Relaxed structures: CuZr on amorphous ZrO2

The learned potential PET-MAD made the oxide and the electrode by melting and quenching. DFT then relaxed the atoms toward forces of 0.1 eV/Å.

A periodic stack of oxide and electrode (Cu35O84Zr76), relaxed in r2SCAN:
195
Lattice="10.5 0 0 0 10.5 0 0 0 25.2365" pbc="T T T"
Zr 2.39 2.646 0.224
Zr 2.155 8.212 0.344
Zr 9.735 0.265 0.41
O 0.59 9.358 0.524
Zr 7.627 2.932 0.623
Zr 9.834 5.731 0.621
O 3.343 4.343 0.682
O 3.751 6.773 0.984
O 0.844 4.044 1.054
O 1.044 6.661 1.08
O 5.968 9.584 1.136
O 3.868 1.699 1.321
O 6.4 6.967 1.345
O 1.069 1.448 1.402
O 5.984 4.181 1.509
O 6.337 1.593 1.599
O 3.213 9.35 1.701
O 8.782 4.303 1.819
O 8.676 9.478 1.891
O 8.832 1.57 2.006
Zr 2.337 5.426 2.177
O 9.138 6.774 2.239
Zr 4.736 7.975 2.381
Zr 10.407 2.86 2.485
Zr 7.324 5.812 2.845
Zr 7.103 10.488 2.77
Zr 2.194 0.23 2.961
Zr 5.101 2.788 2.958
O 3.682 4.367 3.308
O 0.877 9.299 3.422
O 0.972 4.355 3.539
O 2.94 7.045 3.472
Zr 9.495 8.342 3.553
O 5.875 9.08 3.644
O 5.507 6.517 3.697
O 3.367 1.797 3.777
O 6.672 4.078 3.929
O 0.766 1.707 4.035
O 6.032 1.318 4.121
O 7.886 7.142 4.323
O 8.268 9.821 4.509
O 3.232 9.904 4.568
O 0.275 7.193 4.808
Zr 2.235 3.256 4.917
Zr 4.333 5.446 5.05
Zr 2.119 8.268 5.145
O 4.432 3.337 5.425
Zr 6.249 7.897 5.405
Zr 4.389 1.024 5.605
O 8.665 2.001 5.577
O 2.373 5.223 5.644
Zr 7.263 3.47 5.775
O 8.683 4.909 5.939
O 4.162 7.402 5.874
Zr 0.169 5.487 5.967
O 0.776 9.735 6.043
Zr 0.149 1.294 6.21
O 0.514 3.407 6.152
O 5.651 9.846 6.155
Zr 7.565 0.304 6.254
O 2.385 1.608 6.277
O 6.081 5.784 6.3
O 6.204 1.87 6.636
O 9.298 0.193 7.393
Zr 10.348 8.769 7.653
Zr 7.825 5.756 7.801
Cu 2.071 6.766 7.878
Zr 4.807 6.676 7.97
Cu 7.579 8.328 8.103
Cu 10.436 3.584 8.159
Zr 2.648 1.313 8.345
Zr 5.285 9.577 8.26
Cu 3.949 4.026 8.483
Cu 10.334 6.203 8.468
Zr 5.625 1.918 8.644
Cu 2.685 9.024 8.612
Cu 8.251 3.152 9.123
Zr 8.472 0.431 9.44
Cu 1.66 4.638 9.407
Cu 0.766 10.111 9.738
Cu 3.571 5.825 10.066
Zr 6.3 4.702 10.173
Cu 6.339 7.42 10.239
Zr 0.583 2.236 10.406
Zr 1.38 7.373 10.447
Cu 4.111 8.103 10.495
Zr 8.9 8.071 10.535
Zr 9.665 4.989 10.782
Cu 6.147 9.939 10.766
Zr 3.38 0.026 10.973
Zr 3.631 3.287 11.045
Cu 6.384 1.956 11.116
Cu 8.644 2.494 11.597
Cu 1.719 5.13 12.006
Cu 7.542 6.174 12.073
Zr 10.366 10.26 12.252
Cu 7.678 0.27 12.417
Zr 4.488 6.291 12.542
Cu 2.103 1.552 12.6
Cu 2.42 8.251 12.733
Cu 4.974 8.975 12.725
Cu 7.395 8.479 12.787
Cu 0.206 3.158 12.885
Zr 6.229 3.888 13.134
Zr 10.263 7.182 13.176
Zr 4.986 1.276 13.28
Cu 8.84 4.669 13.564
Cu 2.985 10.173 13.958
Zr 2.629 3.558 14.188
Zr 8.375 1.974 14.261
Cu 2.178 6.347 14.302
Cu 6.313 9.946 14.61
Zr 7.141 6.63 14.739
Zr 0.898 0.959 14.897
Zr 4.185 8.126 15.247
Cu 1.23 8.602 15.171
Zr 8.907 9.485 15.168
Cu 10.357 3.684 15.253
Zr 4.632 5.094 15.439
Cu 5.5 2.619 15.476
Cu 10.011 6.041 15.539
Zr 3.515 0.724 16.539
Zr 7.847 4.124 16.645
Cu 6.683 8.742 16.645
Cu 9.415 1.63 16.677
Zr 1.993 6.267 17.016
Zr 6.768 1.049 17.093
Zr 1.471 3.157 17.147
Cu 0.548 10.209 17.146
Zr 5.605 6.413 17.627
Zr 8.772 7.172 17.612
Cu 8.791 9.826 17.904
Zr 4.456 3.27 18.082
O 3.162 10.403 18.398
O 0.198 6.762 18.642
O 3.369 7.25 18.59
O 2.301 4.687 18.786
O 8.95 4.253 18.938
O 7.522 0.706 19.026
O 0.54 2.705 19.133
O 7.236 6.924 19.248
Zr 8.932 2.13 19.388
O 5.13 4.873 19.393
Zr 1.962 1.217 19.462
Zr 0.329 4.879 19.677
Zr 3.569 8.95 19.717
O 5.448 9.637 19.659
Zr 7.155 4.804 19.767
O 3.8 2.158 19.998
Zr 3.488 5.803 20.108
Zr 5.865 1.146 20.248
O 1.498 9.59 20.247
Zr 0.042 8.04 20.301
O 8.787 8.985 20.391
O 7.216 2.835 20.636
Zr 6.816 8.42 20.639
O 1.612 6.514 20.929
O 9.466 6.265 21.062
O 4.689 7.41 21.056
O 9.453 1.273 21.376
O 0.516 4.034 21.481
O 1.784 1.504 21.642
O 6.978 10.356 21.571
O 3.206 4.574 21.686
O 3.556 9.649 21.675
O 6.785 5.295 21.798
O 5.291 1.974 22.061
Zr 3.439 2.651 22.275
O 0.07 8.785 22.301
Zr 8.802 10.009 22.375
Zr 1.624 10.109 22.454
O 8.685 3.744 22.642
O 7.595 7.989 22.566
Zr 10.276 2.573 22.84
Zr 6.629 3.401 22.758
Zr 1.58 5.415 22.759
Zr 8.465 5.981 22.84
Zr 4.229 8.154 23.011
O 0.137 0.566 23.617
O 1.729 3.397 23.619
O 4.783 4.006 23.637
O 2.746 6.797 23.69
O 10.366 5.521 23.823
O 5.41 9.533 23.944
O 2.684 9.281 23.972
O 3.451 1.468 24.052
O 5.588 6.965 24.059
O 6.588 1.917 24.347
O 8.295 9.92 24.408
O 7.213 4.577 24.519
O 8.528 6.932 24.767
O 9.377 2.355 24.851
Zr 6.974 8.302 24.903
Zr 5.154 0.733 25.139
Zr 5.136 5.269 25.173

A periodic stack of oxide and electrode (Cu35O84Zr76), relaxed in r2SCAN:
195
Lattice="10.5 0 0 0 10.5 0 0 0 25.9328" pbc="T T T"
Zr 6.476 8.451 0.048
Zr 7.769 1.718 0.234
Zr 3.827 10.447 0.273
Zr 3.473 3.418 0.569
O 7.289 3.755 0.738
O 7.063 10.358 0.809
O 10.065 4.897 0.862
O 1.678 2.581 0.987
O 9.621 2.361 1.08
O 5.773 6.666 1.08
Zr 9.544 6.817 1.063
O 1.996 10.297 1.297
O 4.785 9.004 1.365
O 4.453 1.556 1.504
O 2.361 7.446 1.649
O 7.96 8.224 1.885
O 10.112 10.446 1.892
O 3.745 4.832 1.995
Zr 4.174 7.146 2.313
O 7.52 1.723 2.446
Zr 8.601 3.756 2.4
Zr 0.797 1.665 2.526
O 8.354 5.794 2.559
Zr 8.181 10.098 2.554
O 10.382 7.621 2.768
Zr 1.501 8.844 2.832
Zr 5.33 1.194 3.292
O 10.263 3.07 3.532
O 2.543 2.568 3.56
O 3.411 8.557 3.686
O 6.56 10.174 3.863
O 5.418 3.026 3.997
Zr 3.576 4.361 4.033
Zr 8.695 7.163 4.012
O 1.18 0.316 4.068
O 4.654 6.143 4.182
O 8.042 3.86 4.397
O 8.966 9.3 4.468
O 1.846 5.032 4.75
O 4.029 0.5 4.752
O 1.241 8.356 5.012
O 9.822 5.966 5.087
O 7.093 7.509 5.167
Zr 2.519 1.767 5.455
Zr 9.896 3.907 5.469
Zr 6.647 3.138 5.734
Zr 3.368 9.158 5.655
Zr 7.223 9.682 5.849
Zr 0.063 9.991 5.843
O 3.686 3.392 5.949
Zr 1.247 6.509 5.977
Zr 5.445 6.717 6.123
O 6.401 1.149 6.215
O 0.631 2.322 6.186
O 3.319 7.058 6.367
O 5.299 8.896 6.378
O 2.054 0.016 6.479
O 5.865 4.8 6.567
O 8.852 0.081 6.751
O 8.462 3.339 6.821
O 0.3 4.79 7.175
Zr 4.229 3.941 7.898
Cu 0.252 8.286 7.984
Zr 5.87 1.232 8.29
Zr 0.788 2.923 8.293
Cu 8.078 7.448 8.43
Zr 3.045 7.196 8.578
Zr 5.597 9.013 8.602
Zr 2.004 10.112 8.556
Zr 7.77 3.61 8.746
Zr 8.957 10 8.772
Zr 0.103 5.967 8.916
Cu 3.19 2.057 9.45
Zr 5.769 6.184 9.868
Cu 9.029 1.743 10.139
Cu 5.333 3.317 10.163
Cu 8.337 5.738 10.216
Cu 10.106 3.913 10.611
Zr 2.412 4.66 10.773
Zr 1.078 1.283 10.93
Cu 8.23 8.141 10.91
Zr 0.99 8.236 10.868
Zr 3.837 9.971 10.886
Zr 6.859 0.408 11.171
Cu 3.569 7.162 11.392
Cu 5.825 8.315 11.525
Zr 7.481 3.653 11.787
Cu 4.812 4.919 12.076
Zr 4.356 2.179 12.357
Cu 7.022 6.298 12.394
Zr 9.71 6.174 12.481
Zr 9.619 9.976 12.528
Cu 9.638 2.183 12.586
Cu 0.808 4.007 12.998
Cu 1.89 6.46 13.029
Cu 1.727 1.814 13.41
Zr 2.14 9.487 13.406
Cu 5.104 10.116 13.419
Zr 4.827 7.102 13.816
Zr 7.465 8.709 13.768
Zr 7.367 1.426 14.017
Cu 6.246 4.402 14.007
Cu 9.028 3.865 14.202
Zr 3.296 4.4 14.311
Cu 10.442 7.93 14.29
Cu 0.435 5.538 15.003
Cu 5.274 2.563 15.153
Zr 10.208 1.121 15.27
Zr 7.899 6.096 15.294
Cu 2.295 7.402 15.266
Zr 3.274 0.906 15.45
Cu 4.396 8.973 15.542
Cu 1.421 3.128 15.584
Cu 5.945 0.148 15.853
Cu 8.958 9.156 15.883
Cu 0.925 9.459 15.911
Cu 7.483 3.172 16.121
Cu 5.539 4.682 16.421
Cu 4.475 6.765 16.463
Cu 3.554 3.216 16.749
Cu 7.997 0.726 16.877
Zr 9.914 3.937 16.901
Zr 6.668 8.308 17.073
Zr 2.207 5.593 17.215
Zr 10.106 7.178 17.451
Zr 2.784 8.982 17.596
Cu 7.601 5.196 17.714
Zr 5.515 1.852 17.918
Cu 10.16 10.373 17.858
Zr 1.722 1.664 18.142
O 0.269 3.242 18.796
O 2.395 4.971 19.132
O 7.074 8.377 19.177
O 4.994 3.333 19.418
O 7.489 1.966 19.452
O 9.667 6.817 19.516
O 3.582 8.785 19.469
O 5.254 0.594 19.706
Zr 7.144 10.337 19.676
Zr 9.511 1.974 19.829
Zr 0.233 5.071 19.815
O 9.201 10.334 19.783
O 2.634 2.08 20.01
Zr 2.8 7.017 20.096
Zr 3.462 0.101 20.449
Zr 6.672 3.608 20.434
Zr 3.388 3.895 20.671
O 4.305 5.933 20.737
Zr 7.999 7.206 20.701
O 9.278 3.912 20.857
O 7.04 5.46 21.088
O 1.449 8.181 21.22
Zr 0.119 9.798 21.192
O 1.613 5.308 21.337
O 9.044 8.614 21.738
O 7.134 0.086 21.838
O 9.877 1.274 21.777
O 5.098 3.941 21.937
O 6.341 7.82 21.89
O 1.947 0.111 21.981
O 3.999 9.046 22.104
O 7.347 2.676 22.23
O 4.48 1.145 22.524
Zr 5.441 6.143 22.567
O 8.875 6.319 22.589
O 2.703 3.346 22.669
Zr 8.66 4.31 22.85
Zr 5.772 9.561 22.941
Zr 2.261 8.498 23.121
Zr 8.435 0.994 23.229
O 3.392 6.651 23.158
Zr 2.469 1.474 23.385
Zr 1.854 5.305 23.432
O 0.102 9.549 23.438
Zr 5.392 2.703 23.561
O 0.017 4.454 23.705
O 6.804 4.758 23.682
O 0.888 7.056 23.752
Zr 9.299 7.908 23.776
O 7.565 9.049 24.12
O 6.654 1.397 24.424
O 8.825 2.837 24.424
O 5.704 6.989 24.449
O 0.883 1.611 24.6
O 2.399 9.897 24.681
O 5.096 9.612 24.849
O 3.781 1.776 24.965
O 9.083 0.454 25.138
O 4.895 4.061 25.153
O 2.133 4.374 25.245
Zr 0.21 3.404 25.512
O 8.139 6.731 25.473
Zr 6.463 5.363 25.629
Zr 0.417 10.231 25.594
O 10.232 8.335 25.771

A periodic stack of oxide and electrode (Cu35O84Zr76), relaxed in r2SCAN:
195
Lattice="10.5 0 0 0 10.5 0 0 0 25.9009" pbc="T T T"
Zr 3.573 8.265 -0.002
Zr 8.07 9.142 0.014
O 8.595 4.286 0.135
Zr 6.454 5.944 0.106
Zr 1.591 5.368 0.168
Zr 7.586 2.392 0.35
O 0.34 0.57 0.369
Zr 1.784 2.105 0.604
O 5.742 1.5 0.746
O 4.684 6.608 0.758
O 8.205 0.514 0.995
O 6.211 4.081 1.107
O 2.24 7.075 1.278
O 6.545 8.864 1.386
O 7.91 6.485 1.477
O 2.076 3.918 1.648
O 0.065 5.821 1.581
O 3.355 1.119 1.708
Zr 4.528 3.225 1.817
O 9.271 8.833 1.841
Zr 5.326 10.433 2.11
Zr 8.907 4.829 2.204
O 3.898 8.91 2.246
Zr 9.79 0.408 2.265
O 8.663 2.671 2.296
O 0.879 1.703 2.551
Zr 0.522 7.573 2.585
Zr 3.965 6.859 2.856
O 0.97 9.566 2.877
O 3.926 4.821 3.022
Zr 7.533 7.985 2.993
O 5.48 2.037 3.148
O 6.017 6.654 3.211
Zr 2.361 0.509 3.403
O 6.748 9.943 3.579
O 10.327 4.104 3.778
Zr 1.883 4.17 3.79
O 1.935 6.646 3.845
O 9.427 7.057 3.797
O 7.639 4.551 4.004
O 2.901 2.497 4.128
O 9.227 0.671 4.293
O 4.14 0.164 4.389
Zr 8.679 2.809 4.452
O 4.338 6.872 4.952
Zr 5.075 2.026 5.121
Zr 6.103 5.715 5.116
O 7.294 7.994 5.099
O 7.105 1.808 5.339
O 1.665 0.108 5.36
Zr 7.329 10.123 5.528
O 5.123 4.004 5.661
O 2.331 4.711 5.742
Zr 2.583 6.777 5.981
Zr 9.082 7.191 5.954
Zr 10.428 0.524 6.181
O 9.806 2.548 6.19
O 9.189 9.341 6.332
Zr 3.432 10.332 6.423
O 5.582 0.097 6.524
O 7.639 5.79 6.495
O 0.568 7.004 6.464
O 3.671 1.913 6.886
O 3.08 8.454 6.986
Zr 3.505 3.976 7.265
Zr 9.986 3.013 8.209
Zr 0.401 6.448 8.508
Zr 8.8 9.119 8.518
Zr 6.009 0.006 8.646
Zr 7.85 5.928 8.572
Cu 0.375 0.538 8.654
Cu 6.037 3.679 8.711
Cu 4.688 5.907 8.82
Zr 2.925 1.311 9.079
Cu 6.064 7.904 9.087
Zr 3.367 8.554 9.053
Cu 1.627 3.89 9.349
Cu 3.979 3.716 9.895
Cu 8.002 3.347 9.976
Zr 8.502 0.804 10.612
Cu 0.62 1.952 10.616
Cu 9.628 7.589 10.571
Cu 5.71 2.034 10.674
Zr 2.445 6.035 10.734
Zr 0.934 9.587 10.765
Zr 9.934 4.806 11.098
Cu 4.72 7.353 11.149
Zr 5.983 4.838 11.206
Zr 7.117 8.586 11.39
Zr 4.231 0.031 11.548
Zr 2.685 3.113 12.067
Cu 7.471 2.751 12.31
Cu 2.738 8.352 12.264
Cu 0.65 7.073 12.51
Cu 8.687 6.818 12.608
Zr 10.082 2.261 13.044
Cu 1.675 0.386 13.137
Cu 6.145 6.582 13.118
Zr 9.593 9.438 13.165
Cu 4.901 8.633 13.342
Cu 0.87 4.792 13.501
Zr 6.836 0.339 13.597
Zr 3.647 5.829 13.684
Zr 5.294 3.027 13.865
Zr 7.923 4.784 13.992
Cu 3.907 0.504 14.188
Cu 10.091 6.67 14.752
Zr 7.568 8.067 14.839
Zr 1.805 8.412 14.758
Zr 2.323 2.708 14.92
Cu 8.055 2.238 15.017
Zr 0.003 0.715 15.553
Cu 1.81 5.782 15.627
Cu 5.825 6.026 15.565
Zr 4.846 8.998 15.888
Zr 10.199 3.982 16.011
Cu 9.658 8.798 16.149
Cu 5.225 1.463 16.203
Cu 4.256 4.229 16.187
Cu 2.632 0.329 16.421
Cu 8.401 5.883 16.437
Zr 7.589 0.037 16.804
Zr 6.813 3.722 16.967
Zr 3.687 6.421 17.543
Cu 0.904 2.091 17.606
Cu 8.979 2.117 17.645
Cu 1.714 4.441 17.55
Zr 0.279 7.037 17.634
Cu 2.451 8.725 17.636
Zr 6.87 7.381 17.745
Zr 3.45 2.433 17.923
Cu 0.398 10.173 17.952
Cu 4.369 10.218 18.118
O 7.508 10.395 18.909
O 5.302 6.481 19.042
O 6.634 3.632 19.071
Zr 6.226 1.469 19.303
O 2.915 5.027 19.273
O 0.636 6.948 19.682
O 7.468 7.924 19.744
O 4.334 2.524 19.792
Zr 4.889 4.624 19.906
Zr 0.853 4.889 20.1
Zr 5.282 8.386 20.113
O 0.08 9.998 20.108
O 4.948 10.391 20.171
O 10.418 3.09 20.253
O 9.157 5.263 20.259
Zr 1.698 8.664 20.327
Zr 8.315 3.403 20.456
Zr 8.588 9.67 20.507
O 8.786 1.301 20.991
O 3.549 7.784 20.95
O 6.681 4.85 21.187
Zr 0.521 1.37 21.292
Zr 7.907 6.516 21.347
O 2.263 10.479 21.348
Zr 3.919 1.185 21.541
O 6.263 2.075 21.462
O 2.282 2.481 21.478
O 9.206 8.062 21.759
O 4.259 4.944 21.91
O 6.099 7.558 21.924
O 1.622 5.174 21.982
O 7.247 9.953 21.993
O 1.438 7.774 22.398
O 8.152 3.336 22.618
Zr 3.198 6.611 22.644
O 10.154 0.326 22.891
O 0.298 2.953 22.896
Zr 5.912 3.781 22.866
Zr 7.935 1.22 23.004
O 8.893 5.821 23.009
O 4.712 0.068 23.114
O 4.109 2.642 23.17
Zr 2.198 3.599 23.247
Zr 10.252 7.329 23.411
Zr 5.981 8.933 23.459
O 4.257 7.778 23.977
Zr 9.518 4.029 24.125
O 6.394 2.266 24.29
O 6.277 5.079 24.253
O 2.784 5.421 24.365
Zr 0.798 10.293 24.509
O 7.247 10.294 24.471
O 2.344 1.135 24.624
O 8.905 2.082 24.722
O 9.721 8.765 24.719
O 0.132 5.847 24.75
Zr 4.584 1.309 24.868
O 6.964 7.722 24.879
O 1.861 8.7 24.999
O 0.993 3.52 25.204
O 3.696 2.954 25.828
O 4.63 9.925 25.752

A periodic stack of oxide and electrode (Cu35O84Zr76), relaxed in r2SCAN:
195
Lattice="10.5 0 0 0 10.5 0 0 0 25.7716" pbc="T T T"
O 2.921 10.361 0.288
Zr 3.913 6.82 0.391
Zr 9.277 8.206 0.383
O 8.828 1.949 0.571
Zr 10.011 3.827 0.636
Zr 7.093 5.395 0.557
O 5.151 8.539 0.57
O 1.297 2.204 0.783
Zr 6.7 1.934 0.89
O 0.258 9.908 0.894
O 2.158 7.618 1.09
O 1.062 4.728 1.364
O 7.63 7.298 1.395
O 5.709 0.322 1.5
O 5.368 5.903 1.579
O 8.243 9.688 1.626
O 3.465 3.332 1.918
O 6.461 3.753 1.87
O 8.689 4.878 2.045
O 10.127 7.366 2.04
Zr 2.137 9.365 2.071
Zr 9.61 0.701 2.207
Zr 6.361 8.986 2.196
O 10.052 2.761 2.72
Zr 1.238 6.223 2.689
O 7.661 1.555 2.915
Zr 1.746 2.659 2.918
O 3.357 6.236 2.852
Zr 4.685 4.562 2.953
O 3.909 9.618 2.996
O 1.204 0.565 3.123
Zr 8.581 6.752 3.329
Zr 7.984 3.509 3.432
O 6.55 7.485 3.642
O 1.798 8.08 3.732
O 1.834 4.388 3.93
O 9.359 0.046 4.133
O 6.298 9.968 4.193
O 5.906 3.406 4.257
O 10.361 6.041 4.273
O 3.426 1.941 4.378
O 7.799 5.259 4.489
Zr 4.196 0.043 4.75
Zr 3.309 7.01 4.808
O 4.271 5.176 4.977
Zr 7.688 0.785 5.106
O 8.672 7.85 5.089
Zr 0.637 0.3 5.273
O 0.654 2.371 5.35
O 8.266 2.77 5.425
O 4.554 8.384 5.53
Zr 6.612 8.172 5.556
Zr 4.608 3.168 5.815
Zr 1.267 4.35 5.934
O 2.544 10.126 5.862
O 5.504 1.237 6.048
O 1.809 6.469 6.04
Zr 10.246 7.069 6.204
O 0.188 9.086 6.411
Zr 7.635 4.725 6.475
O 9.837 4.718 6.655
O 7.287 9.819 6.658
O 6.751 6.622 6.833
O 2.92 3.644 6.918
Zr 9.723 2.337 7.033
O 5.921 3.917 7.224
Zr 9.161 9.907 7.744
Zr 1.935 9.292 7.826
Zr 5.975 0.496 8.029
Cu 0.831 0.978 8.649
Zr 7.602 7.058 8.705
Zr 2.351 3.361 8.89
Zr 9.749 4.77 8.897
Cu 10.288 7.46 8.928
Cu 4.052 6.497 9.073
Cu 4.588 8.952 9.074
Zr 6.26 4.155 9.29
Cu 1.675 5.935 9.631
Zr 8.455 1.771 9.867
Zr 3.172 0.459 10.237
Cu 5.513 1.863 10.208
Cu 2.565 8.111 10.287
Zr 0.154 9.562 10.507
Cu 5.835 7.469 10.561
Cu 0.577 2.023 10.759
Zr 6.42 9.989 10.948
Cu 8.348 8.277 11.106
Cu 10.142 6.545 11.216
Cu 3.768 3.007 11.343
Cu 9.18 3.754 11.5
Zr 4.26 5.6 11.551
Zr 7.552 5.721 11.611
Zr 1.286 4.302 11.818
Cu 4.202 8.74 12.032
Cu 8.431 0.348 12.258
Cu 4.542 0.952 12.538
Cu 2 9.679 12.455
Zr 6.693 2.65 12.644
Cu 2.147 1.623 12.715
Zr 1.845 7.02 12.819
Zr 9.98 8.993 13.227
Zr 10.135 2.036 13.445
Cu 7.544 7.731 13.588
Cu 5.899 9.821 13.739
Cu 6.206 5.087 13.76
Zr 9.46 5.617 13.9
Zr 3.632 3.658 14.05
Zr 4.821 7.311 14.188
Cu 0.97 4.161 14.618
Zr 3.256 10.324 14.652
Cu 5.281 1.515 14.944
Zr 7.953 0.456 15.023
Cu 8.056 3.408 15.053
Cu 1.438 8.339 15.124
Cu 2.573 6.026 15.154
Cu 1.858 1.933 15.435
Cu 0.15 10.496 15.471
Cu 7.243 6.02 15.716
Cu 5.729 3.822 15.752
Cu 6.653 8.46 15.768
Zr 9.263 8.044 15.962
Cu 3.522 8.145 16.415
Cu 9.674 5.168 16.506
Zr 10.12 2.47 16.684
Cu 1.946 4.205 16.778
Cu 6.767 1.852 16.886
Zr 5.175 10.032 17.192
Zr 3.899 2.474 17.291
Zr 4.506 5.754 17.275
Zr 1.249 6.788 17.38
Zr 7.43 4.33 17.777
Zr 1.571 10.304 17.819
Zr 8.69 10.196 18.136
O 3.642 0.491 18.325
O 10.355 1.208 18.271
Zr 6.972 7.604 18.325
O 1.809 8.389 18.924
O 3.574 2.9 19.369
O 8.337 3.337 19.433
O 3.864 5.793 19.443
O 0.663 6.106 19.446
Zr 2.203 4.401 19.519
O 7.736 5.867 19.474
Zr 3.794 7.948 19.453
Zr 9.554 4.948 20.019
Zr 0.038 8.235 19.994
O 8.239 0.536 20.051
O 0.476 3.371 20.091
Zr 0.057 1.038 20.338
Zr 3.419 1.104 20.324
Zr 5.767 5.66 20.282
O 5.889 7.709 20.37
Zr 6.437 9.747 20.477
O 5.678 1.172 20.62
Zr 7.404 2.256 20.905
O 4.024 9.623 20.893
O 6.294 3.985 21.212
O 1.799 1.579 21.42
O 10.487 9.755 21.378
O 2.422 4.336 21.589
O 2.748 7.25 21.583
O 9.812 7.283 21.796
O 9.684 4.559 21.949
O 9.497 1.92 22.06
O 7.502 9.017 22.134
O 5.124 6.052 22.35
Zr 0.809 3.252 22.462
Zr 3.231 8.782 22.717
O 7.046 2.423 22.894
Zr 9.395 9.032 22.93
Zr 3.117 5.579 23.123
O 7.665 5.899 23.053
Zr 6.178 4.325 23.305
Zr 6.456 7.58 23.407
Zr 9.753 5.94 23.517
O 1.873 9.919 23.506
O 4.258 3.877 23.642
O 1.135 5.127 23.591
O 5.065 9.291 23.59
Zr 8.529 1.855 24.108
O 1.911 2.243 24.071
O 9.764 0.187 24.202
O 3.383 7.37 24.198
O 10.319 7.85 24.349
O 9.936 3.326 24.371
O 7.862 8.328 24.596
O 5.856 6.157 24.872
Zr 1.222 0.504 25.01
O 6.892 0.745 24.973
O 7.172 3.658 25.128
O 3.165 5.127 25.438
Zr 4.959 10.392 25.37
Zr 3.119 3.142 25.515
O 9.15 5.712 25.508
O 4.729 1.993 25.615
